Relaxed structures from a DFT study of interstitial S at the 1/2⟨111⟩ edge dislocation in Mo (Im-3m)

They can include metastable forms and reference structures, such as a clean host or a free molecule. Learned potentials proposed many of the starting structures, and made any amorphous part.

The defect in the dipole's cell (Mo609S), relaxed in PBEsol with the first 428 atoms held:
610
Lattice="39.4671 0 0 0.48 30.9928 -2.5555 0 0 7.6665" pbc="T T T"
Mo 0.737 15.525 -1.279
Mo 19.166 15.548 -1.276
Mo 3.352 15.666 -1.283
Mo 16.553 15.688 -1.271
Mo 5.978 15.79 -1.285
Mo 13.926 15.808 -1.269
Mo 8.623 15.868 -1.281
Mo 11.278 15.875 -1.274
Mo 0.596 20.058 -1.292
Mo 19.305 20.083 -1.265
Mo 3.249 20.169 -1.292
Mo 16.651 20.191 -1.264
Mo 5.921 20.255 -1.288
Mo 8.605 20.305 -1.281
Mo 11.294 20.31 -1.274
Mo 13.979 20.27 -1.267
Mo 3.116 24.606 -1.279
Mo 16.776 24.633 -1.279
Mo 5.853 24.684 -1.278
Mo 8.585 24.732 -1.278
Mo 11.314 24.739 -1.277
Mo 14.043 24.704 -1.277
Mo 39.632 28.833 -1.274
Mo 19.711 28.874 -1.284
Mo 2.982 28.958 -1.275
Mo 16.897 29.002 -1.282
Mo 5.782 29.067 -1.276
Mo 8.563 29.141 -1.276
Mo 14.105 29.103 -1.283
Mo 11.332 29.156 -1.281
Mo 7.921 9.15 -0.061
Mo 0.536 0.027 -0.001
Mo 17.433 0.123 -0.001
Mo 3.369 0.162 -0.002
Mo 6.193 0.287 -0.003
Mo 14.602 0.259 -0.001
Mo 8.998 0.365 -0.001
Mo 11.792 0.355 -0.001
Mo 26 4.092 0.002
Mo 28.751 4.053 -0.001
Mo 31.499 4.063 -0.003
Mo 34.255 4.121 -0.004
Mo 23.237 4.174 0.003
Mo 37.024 4.211 -0.005
Mo 0.342 4.321 -0.009
Mo 20.457 4.281 0.006
Mo 3.151 4.448 -0.015
Mo 17.654 4.41 0.012
Mo 6.005 4.602 -0.018
Mo 14.806 4.567 0.015
Mo 11.882 4.737 0
Mo 8.942 4.756 -0.001
Mo 26.061 8.509 -0.007
Mo 28.769 8.474 -0.003
Mo 31.477 8.481 0.001
Mo 34.185 8.527 0.005
Mo 23.36 8.578 -0.009
Mo 36.887 8.604 0.007
Mo 20.668 8.673 -0.008
Mo 39.581 8.703 0.005
Mo 2.783 8.817 0
Mo 17.996 8.785 -0.003
Mo 15.368 8.926 0.015
Mo 5.402 8.957 -0.021
Mo 10.372 9.237 0.008
Mo 31.459 12.915 0.003
Mo 26.12 12.958 -0.013
Mo 34.122 12.977 0.009
Mo 23.472 13.054 -0.015
Mo 36.768 13.08 0.011
Mo 20.845 13.179 -0.012
Mo 39.395 13.207 0.009
Mo 2.541 13.349 0.006
Mo 18.233 13.32 -0.008
Mo 5.145 13.5 0.004
Mo 15.631 13.474 -0.004
Mo 7.76 13.626 0.002
Mo 13.021 13.609 -0.001
Mo 10.391 13.67 0
Mo 39.271 17.75 -0.011
Mo 2.426 17.883 -0.013
Mo 18.353 17.864 0.012
Mo 5.066 17.995 -0.012
Mo 15.719 17.981 0.014
Mo 7.724 18.072 -0.007
Mo 10.396 18.096 0.002
Mo 13.065 18.064 0.01
Mo 2.286 22.367 -0.008
Mo 15.813 22.448 0.007
Mo 18.508 22.36 0.006
Mo 4.986 22.452 -0.007
Mo 7.693 22.509 -0.004
Mo 10.401 22.529 0.001
Mo 13.109 22.507 0.004
Mo 2.124 26.756 0.004
Mo 18.688 26.756 -0.007
Mo 4.898 26.854 0.002
Mo 7.657 26.924 0.001
Mo 10.407 26.95 0
Mo 13.156 26.926 -0.003
Mo 15.914 26.857 -0.004
Mo 38.594 30.931 -0.001
Mo 12.836 9.119 0.058
Mo 4.847 6.682 1.25
Mo 7.726 6.818 1.226
Mo 22.242 2.038 1.281
Mo 36.157 2.006 1.274
Mo 38.969 2.127 1.272
Mo 19.421 2.17 1.283
Mo 2.33 2.26 1.269
Mo 16.58 2.319 1.285
Mo 5.179 2.408 1.269
Mo 8.033 2.543 1.271
Mo 13.721 2.477 1.281
Mo 10.875 2.571 1.279
Mo 25.12 6.316 1.276
Mo 27.85 6.268 1.276
Mo 30.578 6.262 1.276
Mo 33.309 6.298 1.277
Mo 22.385 6.396 1.278
Mo 36.044 6.367 1.277
Mo 19.643 6.496 1.283
Mo 38.785 6.46 1.275
Mo 2.066 6.567 1.267
Mo 16.886 6.612 1.296
Mo 14.068 6.742 1.31
Mo 11.056 6.852 1.3
Mo 27.882 10.699 1.27
Mo 30.571 10.69 1.277
Mo 33.258 10.725 1.284
Mo 22.534 10.842 1.262
Mo 25.2 10.752 1.264
Mo 35.934 10.801 1.29
Mo 38.594 10.906 1.29
Mo 1.764 11.03 1.288
Mo 19.887 10.957 1.265
Mo 17.268 11.093 1.27
Mo 4.369 11.178 1.281
Mo 14.681 11.264 1.281
Mo 6.945 11.353 1.271
Mo 12.107 11.42 1.286
Mo 9.524 11.462 1.274
Mo 22.646 15.356 1.27
Mo 38.463 15.43 1.279
Mo 20.036 15.499 1.276
Mo 1.608 15.573 1.275
Mo 17.425 15.642 1.284
Mo 4.225 15.71 1.271
Mo 6.857 15.822 1.271
Mo 14.804 15.772 1.287
Mo 9.509 15.879 1.276
Mo 12.163 15.86 1.284
Mo 1.477 20.097 1.264
Mo 4.138 20.201 1.263
Mo 14.872 20.248 1.29
Mo 17.538 20.157 1.291
Mo 6.814 20.276 1.27
Mo 9.502 20.311 1.276
Mo 12.19 20.302 1.284
Mo 1.288 24.542 1.279
Mo 4.029 24.635 1.277
Mo 17.689 24.604 1.276
Mo 6.765 24.704 1.276
Mo 9.495 24.739 1.278
Mo 12.223 24.732 1.278
Mo 14.953 24.684 1.278
Mo 1.106 28.876 1.282
Mo 3.917 28.997 1.28
Mo 17.833 28.961 1.272
Mo 6.712 29.097 1.28
Mo 12.255 29.145 1.275
Mo 15.033 29.074 1.272
Mo 9.486 29.154 1.278
Mo 37.95 4.246 2.55
Mo 1.275 4.361 2.545
Mo 4.096 4.495 2.539
Mo 6.971 4.659 2.537
Mo 26.964 8.493 2.55
Mo 21.564 8.639 2.547
Mo 24.26 8.552 2.547
Mo 6.254 9.014 2.521
Mo 8.748 9.203 2.507
Mo 27.007 12.936 2.544
Mo 24.353 13.019 2.54
Mo 21.718 13.135 2.542
Mo 19.102 13.271 2.546
Mo 0.676 17.796 2.544
Mo 3.303 17.923 2.542
Mo 5.95 18.025 2.544
Mo 3.185 22.398 2.547
Mo 5.887 22.475 2.549
Mo 1.48 0.072 2.554
Mo 18.378 0.075 2.554
Mo 4.312 0.206 2.554
Mo 15.544 0.216 2.554
Mo 7.13 0.321 2.553
Mo 12.727 0.331 2.556
Mo 9.93 0.373 2.554
Mo 24.16 4.143 2.558
Mo 26.917 4.074 2.557
Mo 29.666 4.051 2.554
Mo 32.417 4.078 2.552
Mo 35.176 4.148 2.552
Mo 21.386 4.243 2.561
Mo 18.592 4.365 2.566
Mo 15.761 4.51 2.57
Mo 12.871 4.684 2.567
Mo 9.923 4.78 2.555
Mo 29.671 8.472 2.554
Mo 32.38 8.492 2.558
Mo 35.087 8.55 2.561
Mo 37.787 8.635 2.562
Mo 1.008 8.739 2.56
Mo 18.882 8.746 2.551
Mo 3.665 8.86 2.552
Mo 16.235 8.876 2.562
Mo 13.665 9.045 2.599
Mo 11.18 9.222 2.593
Mo 32.348 12.93 2.561
Mo 35.006 13.008 2.566
Mo 37.646 13.12 2.566
Mo 0.801 13.253 2.564
Mo 3.409 13.399 2.561
Mo 16.498 13.422 2.551
Mo 6.015 13.547 2.559
Mo 13.892 13.569 2.553
Mo 8.635 13.652 2.557
Mo 11.269 13.661 2.556
Mo 19.227 17.82 2.566
Mo 16.6 17.945 2.569
Mo 13.952 18.041 2.567
Mo 8.614 18.086 2.55
Mo 11.287 18.092 2.56
Mo 16.712 22.421 2.562
Mo 8.596 22.52 2.553
Mo 11.304 22.526 2.557
Mo 14.012 22.491 2.56
Mo 3.05 26.791 2.558
Mo 16.837 26.826 2.55
Mo 5.819 26.882 2.557
Mo 8.574 26.938 2.556
Mo 11.323 26.948 2.554
Mo 14.074 26.907 2.552
Mo 39.539 30.976 2.555
Mo 23.177 1.997 3.836
Mo 37.092 2.045 3.829
Mo 20.364 2.124 3.837
Mo 0.443 2.17 3.827
Mo 3.277 2.308 3.824
Mo 17.53 2.267 3.84
Mo 14.674 2.425 3.839
Mo 6.132 2.458 3.825
Mo 8.98 2.568 3.826
Mo 11.822 2.555 3.837
Mo 26.031 6.296 3.831
Mo 28.759 6.262 3.831
Mo 31.488 6.269 3.831
Mo 34.22 6.318 3.832
Mo 23.297 6.366 3.832
Mo 36.957 6.397 3.832
Mo 0.233 6.494 3.828
Mo 20.558 6.461 3.835
Mo 2.987 6.605 3.816
Mo 17.809 6.572 3.845
Mo 5.788 6.724 3.801
Mo 8.73 6.847 3.791
Mo 26.093 10.73 3.821
Mo 28.778 10.691 3.827
Mo 31.467 10.697 3.834
Mo 34.152 10.747 3.842
Mo 23.421 10.809 3.817
Mo 36.823 10.834 3.845
Mo 20.767 10.916 3.819
Mo 39.476 10.945 3.845
Mo 18.138 11.045 3.824
Mo 2.636 11.076 3.842
Mo 5.231 11.236 3.833
Mo 15.54 11.203 3.832
Mo 7.805 11.399 3.826
Mo 12.967 11.376 3.841
Mo 10.387 11.468 3.835
Mo 36.719 15.337 3.837
Mo 20.905 15.451 3.829
Mo 39.334 15.478 3.833
Mo 2.48 15.62 3.828
Mo 18.296 15.595 3.837
Mo 15.679 15.732 3.841
Mo 5.101 15.752 3.825
Mo 7.739 15.848 3.828
Mo 13.045 15.837 3.841
Mo 10.394 15.881 3.835
Mo 2.362 20.134 3.819
Mo 18.423 20.121 3.846
Mo 5.028 20.23 3.821
Mo 15.762 20.221 3.846
Mo 7.709 20.293 3.827
Mo 10.398 20.313 3.834
Mo 13.085 20.288 3.841
Mo 2.202 24.575 3.833
Mo 18.602 24.572 3.83
Mo 4.942 24.661 3.832
Mo 7.675 24.72 3.832
Mo 10.405 24.741 3.833
Mo 13.133 24.72 3.833
Mo 15.864 24.66 3.832
Mo 2.045 28.918 3.836
Mo 18.771 28.919 3.827
Mo 4.851 29.034 3.835
Mo 15.964 29.04 3.828
Mo 7.638 29.122 3.835
Mo 13.179 29.128 3.829
Mo 10.409 29.159 3.832
Mo 15.018 6.695 3.86
Mo 12.106 6.833 3.881
Mo 19.324 0.027 5.11
Mo 2.425 0.117 5.11
Mo 5.254 0.248 5.109
Mo 16.488 0.17 5.109
Mo 8.065 0.348 5.109
Mo 13.663 0.298 5.111
Mo 10.86 0.369 5.109
Mo 25.081 4.116 5.113
Mo 27.834 4.061 5.111
Mo 30.582 4.054 5.108
Mo 33.335 4.097 5.107
Mo 22.313 4.207 5.115
Mo 36.099 4.179 5.106
Mo 19.526 4.322 5.119
Mo 38.878 4.283 5.103
Mo 2.211 4.403 5.099
Mo 5.047 4.546 5.093
Mo 16.71 4.458 5.126
Mo 13.843 4.626 5.127
Mo 7.948 4.712 5.099
Mo 10.895 4.772 5.108
Mo 25.16 8.528 5.103
Mo 27.866 8.482 5.106
Mo 30.574 8.474 5.11
Mo 33.283 8.508 5.114
Mo 22.462 8.607 5.102
Mo 35.988 8.576 5.117
Mo 19.774 8.708 5.104
Mo 38.685 8.668 5.117
Mo 1.898 8.776 5.114
Mo 17.114 8.829 5.112
Mo 4.54 8.907 5.101
Mo 14.512 8.981 5.139
Mo 7.095 9.082 5.061
Mo 9.574 9.234 5.087
Mo 27.895 12.919 5.101
Mo 25.235 12.986 5.096
Mo 33.236 12.951 5.118
Mo 35.888 13.042 5.121
Mo 22.594 13.093 5.096
Mo 19.972 13.224 5.099
Mo 38.521 13.163 5.121
Mo 1.672 13.3 5.119
Mo 4.277 13.45 5.115
Mo 17.365 13.37 5.104
Mo 14.762 13.523 5.107
Mo 6.886 13.59 5.114
Mo 12.146 13.64 5.111
Mo 9.513 13.667 5.112
Mo 1.55 17.84 5.099
Mo 20.099 17.774 5.12
Mo 17.478 17.906 5.124
Mo 4.184 17.96 5.098
Mo 14.837 18.013 5.123
Mo 6.836 18.051 5.101
Mo 9.504 18.094 5.109
Mo 12.177 18.081 5.118
Mo 1.388 22.334 5.103
Mo 4.085 22.426 5.103
Mo 17.611 22.392 5.118
Mo 6.79 22.494 5.105
Mo 9.499 22.527 5.11
Mo 12.207 22.519 5.113
Mo 14.913 22.471 5.117
Mo 1.196 26.72 5.116
Mo 3.974 26.824 5.113
Mo 17.761 26.792 5.105
Mo 6.739 26.905 5.112
Mo 9.491 26.947 5.111
Mo 12.239 26.94 5.108
Mo 14.993 26.884 5.107
Mo 20.75 30.972 5.11
Mo 12.011 9.179 5.168
Mo 6.746 6.771 6.35
Mo 35.223 1.969 6.385
Mo 21.304 2.08 6.392
Mo 38.03 2.085 6.383
Mo 1.385 2.214 6.382
Mo 18.477 2.218 6.394
Mo 4.227 2.357 6.38
Mo 15.628 2.372 6.396
Mo 7.084 2.505 6.384
Mo 12.77 2.521 6.391
Mo 9.927 2.575 6.386
Mo 24.209 6.34 6.387
Mo 26.94 6.28 6.386
Mo 29.668 6.26 6.387
Mo 32.398 6.281 6.387
Mo 35.132 6.341 6.387
Mo 21.472 6.427 6.389
Mo 37.871 6.428 6.387
Mo 1.149 6.53 6.381
Mo 18.727 6.533 6.397
Mo 3.913 6.644 6.367
Mo 15.956 6.653 6.412
Mo 13.098 6.794 6.433
Mo 9.837 6.851 6.375
Mo 26.987 10.712 6.378
Mo 29.674 10.688 6.385
Mo 32.363 10.709 6.392
Mo 24.31 10.779 6.374
Mo 35.044 10.772 6.399
Mo 21.649 10.878 6.373
Mo 37.71 10.868 6.401
Mo 0.888 10.987 6.401
Mo 19.011 11 6.377
Mo 3.505 11.125 6.396
Mo 16.403 11.146 6.383
Mo 6.089 11.297 6.385
Mo 13.826 11.325 6.396
Mo 8.665 11.438 6.381
Mo 11.248 11.452 6.396
Mo 21.775 15.403 6.383
Mo 37.592 15.383 6.391
Mo 29.686 19.519 -1.272
Mo 27.095 19.62 -1.286
Mo 32.272 19.599 -1.28
Mo 24.516 19.783 -1.267
Mo 34.849 19.766 -1.294
Mo 21.921 19.944 -1.261
Mo 37.443 19.921 -1.296
Mo 31.639 24.107 -1.251
Mo 24.907 24.293 -1.272
Mo 34.382 24.277 -1.278
Mo 22.228 24.428 -1.278
Mo 37.117 24.4 -1.28
Mo 0.382 24.508 -1.281
Mo 19.506 24.539 -1.277
Mo 28.253 28.437 -1.28
Mo 31.104 28.426 -1.289
Mo 25.393 28.58 -1.276
Mo 33.964 28.561 -1.288
Mo 22.535 28.74 -1.278
Mo 36.813 28.708 -1.278
Mo 27.486 24.104 -1.15
Mo 28.785 12.906 -0.007
Mo 28.799 17.335 -0.004
Mo 31.438 17.343 -0.004
Mo 26.176 17.423 0.004
Mo 34.059 17.454 -0.009
Mo 23.568 17.567 0.005
Mo 36.664 17.6 -0.01
Mo 20.966 17.723 0.009
Mo 28.866 21.764 -0.004
Mo 26.351 21.914 0.01
Mo 33.834 21.984 0.001
Mo 23.797 22.108 0.018
Mo 36.425 22.139 -0.014
Mo 21.17 22.248 0.015
Mo 39.075 22.26 -0.013
Mo 30.168 26.242 0.006
Mo 27.159 26.356 0.048
Mo 33.164 26.376 -0.014
Mo 24.277 26.503 0.007
Mo 36.013 26.526 0.001
Mo 21.467 26.641 -0.003
Mo 38.812 26.646 0.003
Mo 30.147 30.623 -0.006
Mo 27.349 30.667 0
Mo 32.949 30.688 -0.008
Mo 24.531 30.786 0.004
Mo 35.77 30.805 -0.005
Mo 21.693 30.928 0.001
Mo 31.328 21.789 0.054
Mo 30.586 1.848 1.274
Mo 25.043 1.926 1.28
Mo 27.821 1.853 1.279
Mo 33.362 1.909 1.272
Mo 27.909 15.137 1.271
Mo 30.563 15.117 1.275
Mo 25.266 15.223 1.267
Mo 33.216 15.178 1.282
Mo 35.846 15.292 1.281
Mo 30.55 19.523 1.279
Mo 27.957 19.577 1.269
Mo 33.133 19.647 1.268
Mo 25.377 19.719 1.289
Mo 35.71 19.822 1.26
Mo 22.789 19.893 1.294
Mo 20.177 20.036 1.294
Mo 38.313 19.968 1.26
Mo 25.924 24.247 1.31
Mo 29.047 24.173 1.281
Mo 32.483 24.184 1.277
Mo 35.278 24.322 1.278
Mo 23.147 24.387 1.288
Mo 38.029 24.435 1.272
Mo 20.414 24.504 1.28
Mo 29.206 28.429 1.272
Mo 26.349 28.532 1.294
Mo 32.067 28.481 1.258
Mo 34.918 28.612 1.273
Mo 23.483 28.692 1.278
Mo 20.647 28.833 1.274
Mo 37.759 28.752 1.28
Mo 32.315 17.367 2.547
Mo 34.929 17.499 2.547
Mo 37.532 17.651 2.545
Mo 29.682 21.736 2.542
Mo 27.206 21.87 2.539
Mo 34.688 22.043 2.546
Mo 37.304 22.182 2.539
Mo 0.499 22.296 2.544
Mo 31.21 26.319 2.483
Mo 34.119 26.422 2.549
Mo 29.677 12.903 2.552
Mo 29.678 17.326 2.552
Mo 27.048 17.379 2.557
Mo 24.438 17.52 2.562
Mo 21.835 17.672 2.563
Mo 32.162 21.843 2.585
Mo 24.673 22.059 2.572
Mo 22.056 22.208 2.571
Mo 19.396 22.323 2.565
Mo 28.199 26.244 2.578
Mo 25.24 26.455 2.557
Mo 22.404 26.597 2.554
Mo 36.95 26.564 2.557
Mo 19.609 26.721 2.55
Mo 39.74 26.684 2.558
Mo 28.285 30.641 2.557
Mo 31.079 30.638 2.552
Mo 25.473 30.741 2.56
Mo 33.889 30.727 2.55
Mo 36.713 30.849 2.552
Mo 22.64 30.88 2.558
Mo 30.556 24.112 3.489
Mo 28.742 1.844 3.833
Mo 25.972 1.896 3.836
Mo 31.509 1.862 3.828
Mo 34.293 1.939 3.828
Mo 28.795 15.121 3.829
Mo 31.448 15.131 3.833
Mo 26.146 15.188 3.823
Mo 34.095 15.21 3.838
Mo 23.518 15.307 3.824
Mo 28.822 19.526 3.824
Mo 31.417 19.545 3.83
Mo 26.237 19.669 3.838
Mo 33.994 19.699 3.82
Mo 23.654 19.841 3.849
Mo 36.576 19.873 3.814
Mo 21.051 19.991 3.848
Mo 39.19 20.012 3.816
Mo 26.868 24.187 3.791
Mo 33.428 24.232 3.842
Mo 24.081 24.347 3.829
Mo 36.201 24.36 3.828
Mo 21.324 24.466 3.837
Mo 38.938 24.473 3.829
Mo 30.155 28.423 3.831
Mo 27.31 28.468 3.841
Mo 33.016 28.52 3.825
Mo 24.439 28.635 3.839
Mo 35.869 28.661 3.829
Mo 21.59 28.789 3.829
Mo 38.699 28.795 3.836
Mo 30.568 12.904 5.111
Mo 30.562 17.328 5.108
Mo 27.923 17.357 5.112
Mo 33.189 17.405 5.105
Mo 25.306 17.47 5.116
Mo 35.797 17.549 5.103
Mo 22.703 17.621 5.117
Mo 38.402 17.7 5.1
Mo 30.534 21.706 5.106
Mo 28.026 21.791 5.097
Mo 33.014 21.913 5.12
Mo 25.513 22.007 5.118
Mo 35.561 22.088 5.099
Mo 22.926 22.158 5.124
Mo 38.188 22.222 5.097
Mo 20.283 22.286 5.122
Mo 29.19 26.2 5.112
Mo 32.201 26.309 5.078
Mo 26.194 26.378 5.114
Mo 35.074 26.476 5.109
Mo 23.335 26.558 5.103
Mo 37.881 26.606 5.112
Mo 20.536 26.684 5.105
Mo 29.215 30.623 5.111
Mo 26.414 30.698 5.113
Mo 32.011 30.655 5.106
Mo 23.585 30.832 5.114
Mo 34.829 30.765 5.106
Mo 37.657 30.892 5.108
S 29.503 23.81 5.553
Mo 29.665 1.843 6.387
Mo 26.898 1.871 6.392
Mo 32.436 1.883 6.384
Mo 24.112 1.961 6.392
Mo 29.678 15.116 6.386
Mo 27.026 15.159 6.38
Mo 32.334 15.15 6.391
Mo 34.973 15.247 6.394
Mo 24.392 15.263 6.379

The defect in the perfect supercell (Mo216S), relaxed in PBEsol with the first 30 atoms held:
217
Lattice="21.6841 0 0 10.8421 19.9182 3.8332 0 0 7.6665" pbc="T T T"
Mo 12.649 2.213 1.278
Mo 12.649 6.639 1.278
Mo 11.746 8.853 2.556
Mo 17.167 13.279 2.556
Mo 28.009 13.279 2.556
Mo 10.842 11.066 3.833
Mo 13.553 11.066 3.833
Mo 21.684 15.492 3.833
Mo 24.395 15.492 3.833
Mo 12.649 0 5.111
Mo 12.649 4.426 5.111
Mo 12.649 8.853 5.111
Mo 7.228 13.279 5.111
Mo 18.07 13.279 5.111
Mo 23.491 17.705 5.111
Mo 11.746 11.066 6.389
Mo 14.456 11.066 6.389
Mo 22.588 15.492 6.389
Mo 25.298 15.492 6.389
Mo 13.553 8.853 7.667
Mo 8.132 13.279 7.667
Mo 18.974 13.279 7.667
Mo 24.395 17.705 7.667
Mo 9.939 11.066 8.944
Mo 12.649 11.066 8.944
Mo 15.36 11.066 8.944
Mo 20.781 15.492 8.944
Mo 23.491 15.492 8.944
Mo 26.202 15.492 8.944
Mo 22.588 17.705 10.222
Mo 20.724 2.177 1.233
Mo 1.818 2.167 1.326
Mo 4.557 2.23 1.31
Mo 7.25 2.205 1.29
Mo 9.947 2.209 1.282
Mo 15.347 2.212 1.276
Mo 18.039 2.209 1.27
Mo 9.958 6.644 1.284
Mo 7.268 6.662 1.292
Mo 20.756 6.665 1.287
Mo 23.465 6.741 1.339
Mo 4.607 6.751 1.345
Mo 19.862 4.43 2.537
Mo 6.328 -0.002 2.554
Mo 6.358 4.443 2.587
Mo 9.054 4.427 2.563
Mo 11.753 4.426 2.559
Mo 14.45 4.43 2.554
Mo 17.154 4.429 2.551
Mo 22.596 4.468 2.554
Mo 6.356 8.888 2.576
Mo 9.049 8.862 2.561
Mo 14.453 8.856 2.556
Mo 17.163 8.856 2.557
Mo 19.869 8.865 2.565
Mo 22.573 8.887 2.573
Mo 25.31 8.899 2.576
Mo 14.46 13.272 2.554
Mo 19.875 13.281 2.557
Mo 22.583 13.287 2.558
Mo 25.297 13.286 2.559
Mo 3.661 4.437 2.677
Mo 21.636 2.203 3.713
Mo 2.702 2.171 3.836
Mo 8.144 2.21 3.839
Mo 10.848 2.209 3.836
Mo 13.546 2.214 3.83
Mo 16.244 2.212 3.826
Mo 18.94 2.197 3.802
Mo 10.851 6.643 3.835
Mo 13.554 6.643 3.833
Mo 16.258 6.646 3.831
Mo 18.97 6.641 3.835
Mo 8.154 6.654 3.849
Mo 24.412 6.694 3.847
Mo 8.142 11.076 3.839
Mo 16.262 11.065 3.834
Mo 18.97 11.068 3.836
Mo 21.679 11.08 3.839
Mo 24.392 11.088 3.842
Mo 27.114 11.084 3.844
Mo 10.841 15.47 3.828
Mo 13.558 15.481 3.826
Mo 16.268 15.485 3.832
Mo 18.976 15.491 3.833
Mo 27.099 15.488 3.83
Mo 29.807 15.474 3.828
Mo 16.269 19.913 3.836
Mo 18.981 19.912 3.836
Mo 21.687 19.914 3.833
Mo 24.387 19.916 3.833
Mo 5.436 2.209 3.854
Mo 5.456 6.669 3.857
Mo 21.671 6.65 3.853
Mo 10.795 19.813 3.856
Mo 7.26 4.431 5.12
Mo 9.952 4.427 5.113
Mo 15.351 4.431 5.107
Mo 18.048 4.435 5.099
Mo 20.741 4.41 5.08
Mo 23.481 4.471 5.067
Mo 7.247 8.871 5.12
Mo 9.95 8.859 5.116
Mo 15.357 8.855 5.111
Mo 18.064 8.857 5.115
Mo 20.775 8.857 5.12
Mo 23.485 8.884 5.119
Mo 26.22 8.897 5.117
Mo 9.94 13.27 5.108
Mo 12.653 13.272 5.109
Mo 15.363 13.276 5.109
Mo 20.777 13.282 5.113
Mo 23.488 13.286 5.113
Mo 26.201 13.288 5.114
Mo 9.921 17.662 5.106
Mo 12.655 17.674 5.104
Mo 15.365 17.701 5.102
Mo 18.076 17.701 5.108
Mo 20.783 17.703 5.112
Mo 26.19 17.698 5.107
Mo 28.893 17.687 5.103
Mo 4.574 4.463 5.155
Mo 22.254 1.817 6.143
Mo 3.684 2.183 6.386
Mo 6.364 2.202 6.396
Mo 9.054 2.21 6.393
Mo 11.745 2.212 6.39
Mo 14.447 2.21 6.386
Mo 17.125 2.212 6.379
Mo 19.755 2.195 6.37
Mo 9.055 6.648 6.394
Mo 11.754 6.642 6.389
Mo 14.453 6.644 6.389
Mo 17.159 6.645 6.386
Mo 19.871 6.644 6.388
Mo 6.366 6.673 6.412
Mo 22.599 6.689 6.406
Mo 25.346 6.746 6.366
Mo 6.334 11.084 6.394
Mo 9.041 11.07 6.392
Mo 17.165 11.067 6.389
Mo 19.872 11.073 6.391
Mo 22.583 11.077 6.396
Mo 25.3 11.088 6.394
Mo 9.026 15.474 6.378
Mo 11.749 15.47 6.38
Mo 14.461 15.478 6.383
Mo 17.171 15.49 6.386
Mo 19.879 15.492 6.388
Mo 27.998 15.482 6.383
Mo 11.728 19.864 6.376
Mo 14.47 19.907 6.371
Mo 19.883 19.912 6.392
Mo 22.586 19.914 6.389
Mo 25.289 19.915 6.387
Mo 27.987 19.904 6.374
Mo 30.685 19.889 6.366
S 1.807 3.319 7.031
Mo 10.83 17.658 7.647
Mo 13.567 17.671 7.65
Mo 29.785 17.67 7.646
Mo 5.544 4.445 7.687
Mo 8.173 4.428 7.677
Mo 10.851 4.429 7.67
Mo 13.553 4.428 7.665
Mo 16.244 4.43 7.663
Mo 18.934 4.438 7.659
Mo 21.615 4.457 7.672
Mo 5.446 8.892 7.675
Mo 8.151 8.869 7.675
Mo 10.849 8.857 7.668
Mo 16.258 8.855 7.667
Mo 18.966 8.859 7.67
Mo 21.671 8.875 7.674
Mo 24.406 8.897 7.684
Mo 10.844 13.272 7.663
Mo 13.557 13.271 7.664
Mo 16.266 13.277 7.666
Mo 21.68 13.285 7.668
Mo 24.393 13.286 7.67
Mo 27.105 13.283 7.668
Mo 16.272 17.692 7.658
Mo 18.978 17.702 7.665
Mo 21.687 17.702 7.667
Mo 27.092 17.696 7.661
Mo 3.044 4.826 7.909
Mo 15.356 6.645 8.944
Mo 18.06 6.646 8.943
Mo 7.235 11.078 8.949
Mo 18.066 11.069 8.946
Mo 20.773 11.076 8.948
Mo 9.935 15.473 8.934
Mo 12.655 15.472 8.939
Mo 15.367 15.482 8.941
Mo 18.075 15.489 8.943
Mo 28.905 15.48 8.94
Mo 12.675 19.817 8.885
Mo 31.534 19.807 8.878
Mo 15.384 19.893 8.937
Mo 18.08 19.912 8.947
Mo 20.784 19.913 8.945
Mo 26.183 19.913 8.938
Mo 28.873 19.896 8.93
Mo 23.486 11.086 8.951
Mo 26.206 11.085 8.955
Mo 9.036 13.275 10.22
Mo 11.748 13.272 10.218
Mo 11.735 17.661 10.205
Mo 14.47 17.683 10.216
Mo 17.175 17.699 10.219
Mo 19.882 17.703 10.222
Mo 25.291 17.701 10.22
Mo 27.989 17.689 10.213
Mo 30.694 17.666 10.214
Mo 13.541 19.869 11.484
Mo 27.085 19.91 11.496
Mo 29.775 19.885 11.477
